Relaxed point defects in Te4InMg2Li (I-42m)

Each is one defect in a periodic cell, named by the atoms that it adds and removes. Nearby atoms may have rearranged, and its site needn't be the most stable one. Unless it was free, the lattice is the bulk crystal's, which may come from another functional.

One Te vacancy (In6Li6Mg12Te23, charge +2), relaxed in r2SCAN+rVV10:
47
Lattice="3.2279 -9.6835 -6.3523 3.2279 9.6835 -6.3523 9.6835 -3.2279 6.3523" pbc="T T T"
Mg 6.514 -3.298 -9.551
Mg 10.096 -0.348 -9.096
Mg 6.112 3.656 -9.109
Te 4.85 -4.86 -7.942
Te 8.011 -1.609 -7.908
Te 4.864 1.571 -7.918
Li 6.644 -6.252 -6.503
In 3.279 -3.155 -6.378
In 9.667 -3.255 -6.318
Li 6.468 0.017 -6.323
Li 12.877 -0.004 -6.345
In 9.659 3.213 -6.266
Li 6.442 6.416 -6.327
Te 4.875 -1.563 -4.757
Te 11.284 -1.553 -4.802
Te 4.885 4.814 -4.792
Te 8.056 -4.856 -4.712
Te 14.472 -4.898 -4.706
Te 8.031 1.581 -4.735
Mg 9.747 -6.426 -3.184
Mg 6.492 -3.158 -3.183
Mg 12.862 -3.149 -3.208
Mg 3.234 0.045 -3.212
Mg 9.697 0.026 -3.145
Mg 6.455 3.219 -3.138
Te 1.668 -1.707 -1.659
Te 11.211 -11.258 -1.65
Te 11.306 -4.783 -1.594
Te 8.12 -1.618 -1.565
Te 4.806 1.617 -1.555
Te 11.323 1.655 -1.581
Te 8.095 4.842 -1.575
Te 8.138 -7.989 -1.538
Te 4.918 -4.759 -1.537
In 12.446 5.977 -0.472
Li 9.667 -3.253 -0.027
In 6.507 0.029 -0.006
In 12.877 -0.028 0.027
Li 9.657 3.192 -0.015
Te 11.326 -8.118 1.475
Te 4.783 -1.605 1.504
Te 8.095 -4.815 1.583
Te 11.243 -1.67 1.56
Te 8.104 1.633 1.598
Mg 9.685 -6.529 3.057
Mg 6.381 -3.243 3.076
Mg 9.72 -0.003 3.137

One Te vacancy (In6Li6Mg12Te23, charge -2), relaxed in r2SCAN+rVV10:
47
Lattice="3.2279 -9.6835 -6.3523 3.2279 9.6835 -6.3523 9.6835 -3.2279 6.3523" pbc="T T T"
Mg 6.396 -3.167 -9.574
Te 4.875 -4.929 -7.969
Te 8.081 -1.566 -8.009
Te 4.905 1.609 -8.009
In 9.581 -3.273 -6.368
Li 6.472 -0.002 -6.435
In 3.234 -3.353 -6.325
Li 12.95 -0.095 -6.281
In 3.742 -9.124 -6.225
Li 6.218 -6.681 -6.226
Te 14.693 -4.687 -4.874
Te 7.942 -4.979 -4.752
Te 4.905 -1.63 -4.834
Te 8.04 1.596 -4.774
Te 4.821 4.857 -4.778
Te 11.245 -1.703 -4.704
Mg 6.034 -9.108 -3.212
Mg 3.817 -6.925 -3.231
Mg 12.995 -3.33 -3.197
Mg 3.199 -0.111 -3.216
Mg 9.641 -0.023 -3.161
Mg 6.408 3.219 -3.185
Mg 9.656 -6.51 -3.13
Mg 6.403 -3.277 -3.139
Te 11.196 -11.251 -1.667
Te 1.623 -1.68 -1.65
Te 11.305 -4.883 -1.551
Te 4.731 1.628 -1.6
Te 11.28 1.621 -1.621
Te 8.056 4.829 -1.618
Te 8.109 -8.129 -1.471
Te 4.79 -4.834 -1.5
Te 8.019 -1.635 -1.538
In 12.921 -0.042 -0.05
In 6.513 -6.402 0.038
Li 9.659 -3.271 0.025
Li 3.182 -3.153 0.001
In 6.355 0.022 0.035
Li 9.803 3.365 -0.012
Te 8.082 1.711 1.495
Te 11.266 -1.638 1.577
Te 11.535 -8.351 1.688
Te 8.087 -4.814 1.702
Te 4.571 -1.373 1.665
Mg 9.829 -6.58 3.133
Mg 6.315 -3.078 3.134
Mg 9.575 -0.003 3.136

One Te vacancy (In6Li6Mg12Te23, charge +1, atomic moments summing to 0.5 μB), relaxed in r2SCAN+rVV10:
47
Lattice="3.2279 -9.6835 -6.3523 3.2279 9.6835 -6.3523 9.6835 -3.2279 6.3523" pbc="T T T"
Mg 6.424 -3.266 -9.595
Mg 10.07 -0.362 -9.145
Mg 6.087 3.627 -9.149
Te 4.831 -4.887 -7.957
Te 8.006 -1.641 -7.934
Te 4.829 1.56 -7.93
Li 6.562 -6.338 -6.486
In 3.26 -3.19 -6.386
Li 6.471 0.01 -6.369
Li 12.9 -0.041 -6.37
Li 6.415 6.456 -6.366
In 3.338 -9.575 -6.336
In 9.66 -3.281 -6.335
In 9.654 3.205 -6.276
Te 14.551 -4.828 -4.807
Te 4.883 -1.577 -4.805
Te 11.285 -1.603 -4.8
Te 4.854 4.825 -4.802
Te 8.025 -4.89 -4.73
Te 8.019 1.565 -4.749
Mg 9.744 -6.446 -3.195
Mg 6.464 -3.179 -3.193
Mg 12.908 -3.247 -3.249
Mg 3.203 -0.054 -3.196
Mg 9.681 -0.019 -3.17
Mg 6.411 3.205 -3.166
Mg 9.676 6.427 -3.195
Te 11.23 -11.278 -1.613
Te 8.122 -8.017 -1.552
Te 11.292 -4.795 -1.593
Te 1.63 -1.68 -1.617
Te 8.091 -1.631 -1.569
Te 4.781 1.588 -1.581
Te 11.293 1.609 -1.604
Te 8.06 4.81 -1.603
Te 4.887 -4.786 -1.549
Li 9.74 3.272 -0.057
Li 9.675 -3.243 -0.022
In 6.494 0.041 -0.004
In 12.852 -0.039 0.031
Te 11.265 -8.085 1.494
Te 4.828 -1.65 1.513
Te 8.133 1.682 1.535
Te 8.086 -4.823 1.568
Te 11.237 -1.669 1.599
Mg 9.664 -6.463 3.143
Mg 9.626 -0.017 3.153

One Te vacancy (In6Li6Mg12Te23, charge -1, atomic moments summing to 0.4 μB), relaxed in r2SCAN+rVV10:
47
Lattice="3.2279 -9.6835 -6.3523 3.2279 9.6835 -6.3523 9.6835 -3.2279 6.3523" pbc="T T T"
Mg 6.394 -3.206 -9.592
Te 4.863 -4.916 -7.963
Te 8.014 -1.584 -7.983
Te 4.884 1.548 -8.002
In 9.618 -3.242 -6.378
Li 6.446 -0.012 -6.371
In 3.262 3.203 -6.405
Li 6.328 -6.576 -6.322
In 3.227 -3.321 -6.338
Li 12.921 -0.053 -6.334
In 3.67 -9.183 -6.016
Te 14.64 -4.734 -4.857
Te 7.981 -4.923 -4.774
Te 4.865 -1.631 -4.798
Te 8.043 1.592 -4.764
Te 4.856 4.865 -4.802
Te 11.263 -1.665 -4.732
Mg 3.567 -6.847 -3.285
Mg 6.124 -9.363 -3.233
Mg 9.663 -6.497 -3.168
Mg 6.41 -3.268 -3.153
Mg 12.938 -3.342 -3.208
Mg 3.188 -0.076 -3.192
Mg 9.65 -0.028 -3.155
Mg 6.425 3.234 -3.185
Te 11.302 -11.263 -1.565
Te 8.047 -8.12 -1.57
Te 4.787 -4.909 -1.597
Te 11.274 -4.884 -1.555
Te 4.763 1.631 -1.601
Te 11.301 1.616 -1.621
Te 8.064 4.845 -1.609
Te 1.606 -1.572 -1.539
Te 8.023 -1.644 -1.545
In 6.487 -6.428 0.032
Li 9.664 -3.258 0.019
Li 3.222 -3.177 -0.048
In 6.392 0.028 0.028
Li 9.787 3.33 -0.033
Te 8.1 1.69 1.513
Te 11.291 -1.63 1.554
Te 11.445 -8.264 1.67
Te 8.082 -4.818 1.666
Te 4.661 -1.46 1.653
Mg 9.61 -0.02 3.139
Mg 9.809 -6.482 3.205
Mg 6.414 -3.095 3.207

One Mg vacancy (In6Li6Mg11Te24, charge -2), loosely relaxed in r2SCAN+rVV10:
47
Lattice="3.2279 -9.6835 -6.3523 3.2279 9.6835 -6.3523 9.6835 -3.2279 6.3523" pbc="T T T"
Mg 6.442 -3.232 -9.532
Te 4.947 1.777 -8.106
Te 8.064 -1.58 -7.957
Te 4.843 -4.838 -7.913
Li 6.377 0.106 -6.467
In 3.281 3.133 -6.427
In 3.352 -9.653 -6.276
Li 6.343 -6.537 -6.268
In 9.666 -3.204 -6.34
Te 14.51 -4.85 -4.777
Te 8.029 -4.85 -4.77
Te 4.88 -1.57 -4.823
Te 11.333 -1.604 -4.759
Te 8.063 1.617 -4.803
Te 4.838 4.851 -4.788
Te 4.712 -7.98 -4.602
Mg 6.433 -9.615 -3.247
Mg 9.662 -6.445 -3.158
Mg 3.23 -0.043 -3.186
Mg 9.689 0.025 -3.198
Mg 6.444 3.223 -3.205
Mg 6.358 -3.265 -3.136
Mg 12.999 -3.178 -3.102
Te 4.752 -4.991 -1.759
Te 8.11 -8.105 -1.554
Te 11.293 -4.808 -1.596
Te 1.628 -1.664 -1.594
Te 8.073 -1.634 -1.612
Te 4.802 1.637 -1.572
Te 11.274 1.629 -1.569
Te 8.072 4.833 -1.59
Te 11.305 -11.296 -1.537
In 6.415 -6.359 -0.091
Li 3.304 -3.344 -0.113
Li 9.678 -3.234 -0.002
In 6.449 -0.012 -0.003
Li 9.692 3.238 -0.005
Li 9.783 -9.594 0.094
In 12.815 -6.495 0.082
Te 8.098 -4.84 1.594
Te 4.817 -1.661 1.569
Te 11.279 -1.633 1.593
Te 8.083 1.631 1.589
Te 11.455 -8.171 1.749
Mg 9.732 -6.543 3.11
Mg 6.491 -3.217 3.19
Mg 9.688 -0.005 3.21

One Mg vacancy (In6Li6Mg11Te24, charge -1, atomic moments summing to 0.6 μB), relaxed in r2SCAN+rVV10:
47
Lattice="3.2279 -9.6835 -6.3523 3.2279 9.6835 -6.3523 9.6835 -3.2279 6.3523" pbc="T T T"
Mg 6.453 -3.237 -9.54
Te 4.934 1.83 -8.163
Te 8.056 -1.586 -7.952
Te 4.86 -4.852 -7.915
Li 6.398 0.126 -6.49
In 3.323 -9.651 -6.267
Li 6.373 -6.494 -6.273
In 3.208 -3.269 -6.264
In 9.667 -3.217 -6.342
Li 12.977 -0.011 -6.287
Te 14.507 -4.854 -4.769
Te 8.044 -4.848 -4.754
Te 4.894 -1.543 -4.815
Te 8.044 1.624 -4.813
Te 4.845 4.847 -4.8
Te 11.316 -1.617 -4.746
Te 4.746 -7.966 -4.611
Mg 6.449 -9.64 -3.203
Mg 9.681 -6.451 -3.156
Mg 3.228 -0.02 -3.175
Mg 9.67 0.026 -3.204
Mg 6.432 3.221 -3.192
Mg 12.944 3.174 -3.184
Mg 6.39 -3.246 -3.139
Mg 12.977 -3.198 -3.104
Te 4.757 -5.009 -1.806
Te 11.315 -11.307 -1.554
Te 11.303 -4.837 -1.557
Te 1.646 -1.65 -1.568
Te 8.071 -1.623 -1.601
Te 4.795 1.642 -1.555
Te 11.258 1.633 -1.575
Te 8.07 4.829 -1.591
Te 8.116 -8.096 -1.543
In 6.416 -6.365 -0.075
Li 3.299 -3.353 -0.112
In 12.943 -0.068 -0.07
Li 9.676 -3.229 -0.009
In 6.442 -0.006 0.006
Li 9.678 3.242 0
Te 8.105 -4.838 1.586
Te 4.807 -1.667 1.562
Te 11.282 -1.637 1.579
Te 8.085 1.629 1.59
Te 11.387 -8.19 1.708
Mg 6.479 -3.225 3.19
Mg 9.692 -0.007 3.196

One In vacancy (In5Li6Mg12Te24, charge -3), relaxed in r2SCAN+rVV10:
47
Lattice="3.2279 -9.6835 -6.3523 3.2279 9.6835 -6.3523 9.6835 -3.2279 6.3523" pbc="T T T"
Mg 6.299 -3.152 -9.613
Te 4.869 -4.896 -7.952
Te 8.068 -1.615 -7.985
Te 4.843 1.612 -7.98
In 3.235 -3.299 -6.352
In 9.688 -3.212 -6.369
Li 6.469 0.009 -6.43
Li 6.374 -6.558 -6.268
Te 4.763 -8.16 -4.873
Te 14.601 -4.751 -4.87
Te 8.059 -4.874 -4.773
Te 4.88 -1.594 -4.816
Te 8.063 1.608 -4.784
Te 4.831 4.874 -4.761
Te 11.32 -1.624 -4.735
Mg 6.378 -9.547 -3.263
Mg 3.369 -6.543 -3.267
Mg 9.701 -6.475 -3.159
Mg 12.994 -3.379 -3.241
Mg 6.436 -3.241 -3.181
Mg 9.705 0.009 -3.171
Mg 6.446 3.252 -3.186
Mg 3.143 -0.143 -3.122
Te 4.809 -4.812 -1.551
Te 8.072 -1.619 -1.579
Te 4.81 1.623 -1.633
Te 11.302 1.65 -1.602
Te 8.097 4.848 -1.614
Te 11.38 -11.372 -1.486
Te 8.106 -8.107 -1.55
Te 11.269 -4.826 -1.535
Te 1.537 -1.514 -1.492
Li 9.771 -9.787 -0.078
Li 3.114 -3.141 -0.096
In 6.507 -6.411 0.006
In 6.403 0.023 0.021
In 12.907 -0.013 -0.002
Li 9.668 -3.22 0.059
Li 9.776 3.33 0.058
Te 8.105 1.658 1.54
Te 11.285 -8.125 1.6
Te 4.783 -1.625 1.579
Te 11.285 -1.611 1.618
Te 8.081 -4.818 1.659
Mg 9.85 -6.381 3.257
Mg 6.52 -3.051 3.255
Mg 9.543 -0.07 3.259

One In vacancy (In5Li6Mg12Te24, charge -2, atomic moments summing to 0.6 μB), relaxed in r2SCAN+rVV10:
47
Lattice="3.2279 -9.6835 -6.3523 3.2279 9.6835 -6.3523 9.6835 -3.2279 6.3523" pbc="T T T"
Mg 6.343 -3.136 -9.595
Te 4.868 -4.879 -7.954
Te 8.067 -1.612 -7.951
Te 4.845 1.611 -7.953
In 3.231 -3.281 -6.351
In 9.675 -3.234 -6.353
Li 6.455 0 -6.399
In 3.239 3.245 -6.364
Li 6.342 -6.578 -6.28
Te 4.713 -8.22 -4.857
Te 14.636 -4.696 -4.85
Te 8.038 -4.898 -4.769
Te 4.865 -1.602 -4.785
Te 8.052 1.603 -4.778
Te 4.843 4.899 -4.768
Te 11.318 -1.633 -4.738
Mg 6.381 -9.577 -3.237
Mg 3.338 -6.552 -3.243
Mg 9.696 -6.476 -3.158
Mg 12.984 -3.343 -3.214
Mg 6.445 -3.244 -3.174
Mg 9.708 0.014 -3.176
Mg 6.443 3.257 -3.189
Mg 3.163 -0.079 -3.148
Te 8.117 -8.13 -1.555
Te 4.793 -4.81 -1.561
Te 11.274 -4.83 -1.55
Te 8.08 -1.614 -1.586
Te 4.815 1.634 -1.614
Te 11.297 1.665 -1.598
Te 8.095 4.833 -1.596
Te 11.442 -11.469 -1.529
Te 1.455 -1.419 -1.531
Li 3.098 -3.094 -0.078
Li 9.801 -9.827 -0.035
In 6.481 -6.441 -0.01
Li 9.678 -3.216 0.026
In 6.437 0.035 0.014
Li 9.791 3.343 0.064
Te 11.289 -8.114 1.612
Te 8.077 -4.823 1.598
Te 4.803 -1.607 1.58
Te 11.301 -1.606 1.578
Te 8.125 1.647 1.577
Mg 9.785 -6.376 3.223
Mg 6.497 -3.133 3.21
Mg 9.617 -0.081 3.234

One interstitial Te atom (In6Li6Mg12Te25, charge -2), loosely relaxed in r2SCAN+rVV10:
49
Lattice="3.2279 -9.6835 -6.3523 3.2279 9.6835 -6.3523 9.6835 -3.2279 6.3523" pbc="T T T"
Mg 6.453 3.111 -9.608
Mg 6.502 -3.284 -9.42
Te 4.831 -4.961 -7.959
Te 8.15 -1.585 -7.918
Te 4.847 1.533 -7.94
Li 6.104 6.113 -6.582
In 3.275 -3.259 -6.391
Li 6.522 0.008 -6.363
Li 6.429 -6.47 -6.276
In 9.685 -3.252 -6.275
In 9.453 3.456 -6.138
Te 4.905 -1.607 -4.796
Te 11.356 -1.571 -4.776
Te 8.111 -4.928 -4.684
Te 14.649 -4.911 -4.709
Te 4.78 4.72 -4.713
Te 5.071 -8.158 -4.593
Te 7.944 1.619 -4.622
Mg 9.859 -6.741 -3.315
Mg 6.822 -9.832 -3.161
Te 9.713 -9.608 -3.244
Mg 12.924 -3.296 -3.22
Mg 3.254 0.008 -3.176
Mg 9.662 -0.025 -3.154
Mg 6.462 -3.264 -3.132
Mg 6.419 3.237 -2.991
Te 4.685 -4.836 -1.684
Te 1.676 -1.753 -1.731
Te 11.42 1.583 -1.721
Te 8.104 5.033 -1.68
Te 11.278 -4.92 -1.642
Te 8.076 -1.651 -1.537
Te 4.787 1.599 -1.471
Te 11.639 -11.504 -1.368
Te 7.84 -7.758 -1.31
Li 10.063 3.587 -0.421
Li 9.686 -9.688 -0.255
Li 9.644 -3.346 -0.019
In 12.842 -0.101 0.016
In 0.325 -0.157 0.147
In 6.451 -0.024 0.2
Te 8.522 2.018 1.024
Te 4.439 -2.011 1.149
Te 11.297 -8.151 1.478
Te 11.18 -1.672 1.611
Te 7.957 -4.657 1.741
Mg 9.687 -6.446 2.988
Mg 9.433 0.136 3.021
Mg 6.338 -2.814 3.124

One interstitial Te atom (In6Li6Mg12Te25, charge -1, atomic moments summing to 0.6 μB), loosely relaxed in r2SCAN+rVV10:
49
Lattice="3.2279 -9.6835 -6.3523 3.2279 9.6835 -6.3523 9.6835 -3.2279 6.3523" pbc="T T T"
Mg 6.483 3.096 -9.531
Mg 6.479 -3.237 -9.437
Te 8.171 -1.56 -7.959
Te 4.825 1.517 -7.93
Te 5.021 -4.893 -7.728
Li 6.028 6.038 -6.704
Li 6.488 -0.05 -6.394
In 9.7 -3.261 -6.342
In 3.279 -3.247 -6.297
Li 12.952 -0.032 -6.301
In 3.405 -9.677 -6.227
Li 6.581 -6.546 -6.247
In 9.624 3.258 -6.237
Te 14.597 -4.873 -4.765
Te 8.206 -4.988 -4.732
Te 11.331 -1.656 -4.726
Te 4.912 -1.601 -4.739
Te 7.977 1.568 -4.73
Te 4.72 4.729 -4.743
Te 5.064 -8.097 -4.642
Te 12.17 -7.219 -4.504
Mg 6.481 -3.381 -3.262
Mg 3.137 0.009 -3.3
Mg 6.808 -9.775 -3.238
Mg 9.631 -0.059 -3.202
Mg 9.879 -6.528 -3.068
Mg 12.87 -3.365 -3.137
Mg 6.476 3.257 -3.139
Te 8.025 -1.732 -1.653
Te 1.593 -1.633 -1.687
Te 4.744 1.605 -1.682
Te 11.313 1.553 -1.687
Te 8.13 5 -1.722
Te 4.818 -4.911 -1.637
Te 11.453 -11.29 -1.429
Te 8.086 -8.005 -1.393
Te 11.249 -4.759 -1.341
Li 9.922 3.48 -0.39
In 5.933 -0.481 -0.283
In 12.809 -0.114 -0.001
Li 9.519 -3.227 0.093
Te 4.276 -2.147 1.28
Te 11.33 -8.116 1.638
Te 11.091 -1.598 1.603
Te 7.951 -4.742 1.705
Te 6.733 0.255 2.235
Mg 9.646 -6.443 3.098
Mg 6.407 -2.796 3.054
Mg 9.686 0.189 3.264

One interstitial Te atom (In6Li6Mg12Te25, charge -3, atomic moments summing to 0.6 μB), loosely relaxed in r2SCAN+rVV10:
49
Lattice="3.2279 -9.6835 -6.3523 3.2279 9.6835 -6.3523 9.6835 -3.2279 6.3523" pbc="T T T"
Mg 6.456 3.127 -9.603
Mg 6.521 -3.3 -9.412
Te 4.855 -4.978 -7.944
Te 8.129 -1.594 -7.87
Te 4.838 1.541 -7.949
Li 6.123 6.134 -6.588
In 3.269 -3.255 -6.429
Li 6.414 -6.491 -6.287
In 9.694 -3.293 -6.281
Li 6.497 0.014 -6.346
In 9.433 3.499 -6.136
Te 11.402 -1.585 -4.852
Te 4.878 -1.609 -4.808
Te 4.772 4.745 -4.772
Te 8.112 -4.986 -4.721
Te 14.695 -4.904 -4.696
Te 7.939 1.633 -4.632
Te 5.103 -8.147 -4.544
Mg 9.862 -6.758 -3.283
Mg 6.496 -3.274 -3.196
Mg 12.925 -3.3 -3.239
Mg 9.687 -0.058 -3.227
Mg 3.213 0.041 -3.223
Mg 6.838 -9.834 -3.089
Te 9.719 -9.622 -3.15
Mg 6.375 3.248 -3.022
Te 4.691 -4.795 -1.703
Te 1.7 -1.764 -1.749
Te 8.155 -1.721 -1.663
Te 11.39 1.581 -1.74
Te 8.11 4.981 -1.672
Te 11.26 -4.884 -1.633
Te 4.69 1.661 -1.563
Te 11.693 -11.523 -1.325
Te 7.84 -7.732 -1.253
Li 10.078 3.579 -0.376
Li 9.726 -9.682 -0.284
Li 9.612 -3.346 -0.047
In 12.809 -0.101 0.011
In 0.398 -0.165 0.174
In 6.438 -0.038 0.17
Te 8.587 2.091 1.159
Te 4.348 -2.063 1.289
Te 11.297 -8.145 1.474
Te 11.116 -1.674 1.568
Te 7.948 -4.63 1.76
Mg 9.675 -6.444 2.988
Mg 9.416 0.139 3.049
Mg 6.328 -2.797 3.175

One interstitial In atom (In7Li6Mg12Te24, charge +3), loosely relaxed in r2SCAN+rVV10:
49
Lattice="3.2279 -9.6835 -6.3523 3.2279 9.6835 -6.3523 9.6835 -3.2279 6.3523" pbc="T T T"
In 6.631 -0.225 -12.451
Mg 9.505 0.065 -9.557
Mg 6.477 -3.277 -9.501
Mg 6.421 3.228 -9.519
Te 8.055 -1.595 -7.962
Te 4.845 -4.845 -7.923
Te 4.905 1.59 -7.925
Li 6.336 6.264 -6.528
Li 6.464 -6.42 -6.434
In 9.717 -3.185 -6.395
Li 6.432 -0.053 -6.4
In 3.279 3.203 -6.354
Li 12.96 0.018 -6.264
In 9.492 3.342 -6.111
Te 8.04 -4.836 -4.902
Te 4.857 -7.951 -4.844
Te 4.867 -1.604 -4.793
Te 11.363 -1.589 -4.827
Te 8.015 1.492 -4.755
Te 4.874 4.856 -4.766
Te 14.472 -4.888 -4.681
Mg 6.482 -3.24 -3.276
Mg 9.669 -6.232 -3.24
Mg 3.234 -0.022 -3.24
Mg 9.769 -0.013 -3.204
Mg 6.445 3.203 -3.208
Mg 9.748 6.225 -3.164
Mg 12.912 -3.157 -3.145
Mg 12.898 3.137 -3.122
In 9.7 -9.706 -3.036
Te 8.033 -7.982 -1.664
Te 8.158 -1.706 -1.68
Te 11.387 -11.379 -1.633
Te 4.902 -4.853 -1.633
Te 11.304 -4.805 -1.6
Te 1.634 -1.632 -1.61
Te 4.767 1.647 -1.633
Te 8.07 4.763 -1.576
Te 11.261 1.597 -1.522
In 6.476 -0.035 -0.322
Li 9.692 -3.252 -0.064
Li 9.816 3.341 -0.083
In 12.899 -6.438 0.008
Te 8.19 -4.877 1.546
Te 11.306 -1.709 1.487
Te 11.29 -8.075 1.589
Te 4.9 -1.602 1.59
Te 8.04 1.535 1.58
Mg 9.924 -0.069 3.143

Te in place of one Li atom (In6Li5Mg12Te25, charge +1), relaxed in r2SCAN+rVV10:
48
Lattice="3.2279 -9.6835 -6.3523 3.2279 9.6835 -6.3523 9.6835 -3.2279 6.3523" pbc="T T T"
Mg 6.358 -3.277 -9.549
Te 8.284 -1.836 -8.122
Te 4.645 1.812 -8.099
Te 4.823 -4.912 -7.923
Te 5.848 -0.626 -6.942
Li 6.448 -6.492 -6.38
Li 12.841 -0.085 -6.361
In 9.802 -3.35 -6.262
Te 8.067 1.633 -4.851
Te 4.87 -8.056 -4.772
Te 8.028 -4.901 -4.797
Te 14.516 -4.875 -4.816
Te 4.87 4.881 -4.751
Te 11.295 -1.625 -4.723
Te 4.598 -1.857 -4.65
Mg 6.551 -9.576 -3.197
Mg 9.66 -6.48 -3.18
Mg 3.356 -6.385 -3.188
Mg 12.892 -3.33 -3.205
Mg 9.661 0.089 -3.226
Mg 6.519 3.211 -3.222
Mg 6.578 -3.258 -3.12
Mg 3.199 0.12 -3.123
Te 11.277 -11.268 -1.561
Te 4.867 -4.761 -1.552
Te 11.239 -4.839 -1.579
Te 1.675 -1.617 -1.592
Te 8.122 -1.567 -1.606
Te 4.868 1.669 -1.593
Te 11.246 1.698 -1.593
Te 8.146 4.794 -1.61
Te 8.109 -8.056 -1.52
In 12.687 -6.666 -0.066
Li 9.678 -3.188 -0.052
Li 3.223 -3.209 0.009
In 0.013 -0.001 -0.024
In 6.456 0.002 0
Li 9.661 3.217 0.01
In 6.494 -6.395 0.069
In 12.818 0.143 0.091
Te 11.161 -8.22 1.647
Te 8.154 -4.743 1.578
Te 4.828 -1.62 1.585
Te 11.263 -1.632 1.551
Te 8.083 1.637 1.584
Mg 9.684 -6.414 3.182
Mg 6.482 -3.205 3.174
Mg 9.651 -0.024 3.157

Te in place of one Li atom (In6Li5Mg12Te25, charge -1), relaxed in r2SCAN+rVV10:
48
Lattice="3.2279 -9.6835 -6.3523 3.2279 9.6835 -6.3523 9.6835 -3.2279 6.3523" pbc="T T T"
Mg 6.503 -3.176 -9.461
Mg 6.57 2.933 -9.487
Te 4.877 -4.839 -7.937
Te 8.111 -1.56 -7.914
Te 5.801 0.691 -7.907
Li 6.544 -6.443 -6.465
In 9.686 -3.261 -6.373
Li 6.458 6.336 -6.386
In 3.297 9.583 -6.374
In 3.294 -3.206 -6.275
Li 12.896 -0.049 -6.255
In 9.695 3.101 -6.296
Te 5.018 -8.109 -4.937
Te 14.549 -4.991 -4.858
Te 8.058 -4.907 -4.763
Te 4.992 -1.574 -4.8
Te 8.085 1.392 -4.826
Te 11.355 -1.767 -4.729
Te 4.883 4.857 -4.645
Mg 6.535 3.043 -3.259
Mg 6.525 -9.732 -3.225
Mg 6.418 -3.288 -3.165
Mg 3.312 -0.106 -3.186
Mg 9.744 -0.076 -3.159
Mg 9.751 6.341 -3.192
Mg 9.706 -6.432 -3.116
Mg 13.186 -3.3 -3.093
Mg 12.931 3.042 -3.15
Te 13.481 -0.59 -1.968
Te 8.029 4.775 -1.658
Te 8.144 -8.144 -1.579
Te 4.841 -4.969 -1.573
Te 11.383 -4.808 -1.572
Te 1.667 -1.744 -1.634
Te 8.127 -1.722 -1.567
Te 4.888 1.552 -1.593
Te 11.224 -11.383 -1.488
Te 10.961 1.857 -1.508
Li 9.739 -3.273 0.017
In 6.497 -0.085 0.01
Li 9.426 3.349 0.125
In 12.474 0.355 0.401
Te 11.426 -8.182 1.598
Te 8.174 -4.936 1.576
Te 4.867 -1.749 1.565
Te 8.06 1.565 1.664
Te 11.175 -1.679 1.781
Mg 9.599 -0.03 3.356

Te in place of one Li atom (In6Li5Mg12Te25, charge -2, atomic moments summing to 0.6 μB), loosely relaxed in r2SCAN+rVV10:
48
Lattice="3.2279 -9.6835 -6.3523 3.2279 9.6835 -6.3523 9.6835 -3.2279 6.3523" pbc="T T T"
Mg 6.56 -3.215 -9.553
Te 4.811 1.752 -8.06
Te 4.929 -4.793 -7.976
Te 8.064 -1.526 -7.954
In 9.706 -3.185 -6.479
Li 6.379 -6.472 -6.431
In 16.1 -3.207 -6.354
In 9.766 2.997 -6.185
Te 4.881 -0.5 -5.816
Te 8.064 -4.897 -4.954
Te 11.333 -1.557 -4.877
Te 7.963 1.395 -4.857
Te 4.942 4.927 -4.896
Te 4.865 -8.041 -4.777
Te 14.498 -4.828 -4.717
Te 4.67 -2.418 -3.711
Mg 3.416 0.091 -3.386
Mg 9.637 -6.447 -3.289
Mg 6.52 3.207 -3.321
Mg 6.483 -9.717 -3.219
Mg 3.317 -6.303 -3.231
Mg 12.831 -3.171 -3.181
Mg 9.731 0.044 -3.236
Mg 6.985 -3.482 -2.859
Te 11.009 -4.659 -1.746
Te 8.129 4.826 -1.681
Te 11.278 -11.239 -1.621
Te 8.15 -8.131 -1.643
Te 1.658 -1.455 -1.623
Te 4.853 1.728 -1.638
Te 11.255 1.751 -1.617
Te 5.042 -4.987 -1.442
Te 8.354 -1.579 -1.448
Li 3.322 -3.176 -0.204
In 12.92 -6.18 -0.092
In 6.493 0.037 -0.114
Li 9.717 -9.669 -0.039
In 12.874 0.088 -0.05
Li 9.683 3.307 0.003
Li 9.771 -3.218 0.153
Te 11.25 -8.108 1.534
Te 4.866 -1.619 1.486
Te 8.101 1.673 1.537
Te 8.149 -4.864 1.604
Te 11.279 -1.497 1.621
Mg 6.502 -3.206 3.102
Mg 9.81 -6.443 3.189
Mg 9.696 0.119 3.206

Te in place of one Mg atom (In6Li6Mg11Te25, charge +2), relaxed in r2SCAN+rVV10:
48
Lattice="3.2279 -9.6835 -6.3523 3.2279 9.6835 -6.3523 9.6835 -3.2279 6.3523" pbc="T T T"
Mg 6.487 -3.235 -9.521
Te 6.45 3.212 -9.538
Mg 9.766 -0.09 -9.45
Te 4.871 -4.879 -7.958
Te 8.055 -1.605 -7.923
Te 4.751 1.506 -7.804
In 3.327 -3.144 -6.455
Li 6.521 -6.363 -6.396
In 9.701 -3.239 -6.358
Li 12.859 -0.08 -6.401
Li 6.541 -0.041 -6.323
Li 6.376 6.492 -6.32
In 9.761 3.117 -6.241
Te 4.986 -8.164 -4.885
Te 8.068 -4.857 -4.766
Te 14.516 -4.894 -4.763
Te 11.298 -1.573 -4.775
Te 4.849 -1.548 -4.776
Te 4.89 4.859 -4.755
Te 8.026 1.581 -4.732
Mg 12.856 -3.268 -3.274
Mg 6.514 -3.159 -3.265
Mg 9.713 -6.439 -3.192
Mg 3.225 0.046 -3.173
Mg 9.654 -0.039 -3.151
Mg 9.661 6.446 -3.179
Mg 6.451 3.227 -3.126
Mg 12.853 3.288 -3.103
Te 11.27 -11.274 -1.601
Te 8.122 -8.074 -1.588
Te 11.276 -4.789 -1.578
Te 8.062 -1.65 -1.551
Te 1.656 -1.621 -1.594
Te 4.806 1.635 -1.551
Te 11.252 1.633 -1.592
Te 8.102 4.821 -1.573
Te 4.922 -4.758 -1.476
In 12.824 6.385 -0.074
Li 9.677 -3.219 -0.011
In 6.461 0.019 0.013
Li 9.67 3.226 -0.005
In 12.819 0.105 0.1
Te 11.18 -7.957 1.446
Te 4.824 -1.657 1.545
Te 8.097 -4.806 1.572
Te 11.255 -1.641 1.578
Te 8.095 1.643 1.579
Mg 9.666 0.004 3.158
